Relaxed point defects in SiZn2Te4 (I-4)

Each is one defect in a periodic cell, named by the atoms that it adds and removes. Nearby atoms may have rearranged, and its site needn't be the most stable one. Unless it was free, the lattice is the bulk crystal's, which may come from another functional.

One Zn vacancy (Si9Te36Zn17, net moment 2 μB), relaxed in r2SCAN:
62
Lattice="0 0 -11.9486 8.8527 -8.8527 -5.9743 -17.7053 0 11.9486" pbc="T T T"
Zn 2.955 -2.969 -11.946
Te -1.511 -7.212 -10.381
Te 4.371 -7.234 -10.384
Te 1.511 -4.592 -10.381
Te -1.496 -1.296 -10.409
Zn 0.002 -2.937 -8.963
Te -4.252 -7.342 -7.53
Te 1.638 -7.341 -7.542
Te -1.638 -4.463 -7.542
Te 4.252 -4.461 -7.53
Te -4.194 -1.358 -7.529
Si -2.952 -8.85 -5.967
Zn -5.931 -5.9 -6.021
Zn 0 -5.902 -5.974
Si 2.952 -2.954 -5.967
Si -2.948 -2.95 -5.982
Zn -5.92 -0.004 -5.977
Te -7.65 -7.232 -4.482
Te -10.055 -4.571 -4.482
Te -1.439 -7.54 -4.406
Te 4.478 -7.53 -4.439
Te -4.478 -4.273 -4.439
Te 1.439 -4.264 -4.406
Te -7.356 -1.655 -4.435
Te -1.441 -1.65 -4.418
Zn -2.965 -5.9 -2.986
Zn 2.965 -5.904 -2.986
Zn -3.022 -0.082 -3.008
Zn -8.855 -0.014 -2.988
Te 1.31 -7.413 -1.567
Te -1.31 -4.391 -1.567
Te -4.659 -1.593 -1.555
Te 1.333 -1.531 -1.565
Te -4.606 -7.398 -1.539
Te -10.183 -7.104 -1.492
Te -7.522 -4.699 -1.492
Te -13.099 -4.405 -1.539
Te -10.481 -1.527 -1.536
Zn -8.851 -8.824 0.046
Zn -2.955 -8.835 0.003
Si -11.788 -5.901 0.048
Si -5.917 -5.903 0.048
Si 0 -5.902 0
Zn -8.854 -2.98 0.046
Zn -2.933 -2.946 -0.003
Si -5.904 -0.001 -0.007
Te -7.351 -7.268 1.642
Te -4.371 -4.569 1.565
Te -10.354 -4.535 1.642
Te -7.412 -1.301 1.556
Te -13.396 -1.243 1.555
Zn -11.885 -2.88 3.008
Zn -5.831 -2.869 2.966
Te -10.219 -7.403 4.333
Te -7.486 -4.4 4.333
Te -16.077 -1.424 4.439
Te -10.185 -1.42 4.409
Si -8.854 -8.837 5.926
Zn -11.775 -5.903 5.928
Si -8.852 -2.966 5.926
Te -13.162 -1.708 7.529
Zn -14.673 -0.071 8.982
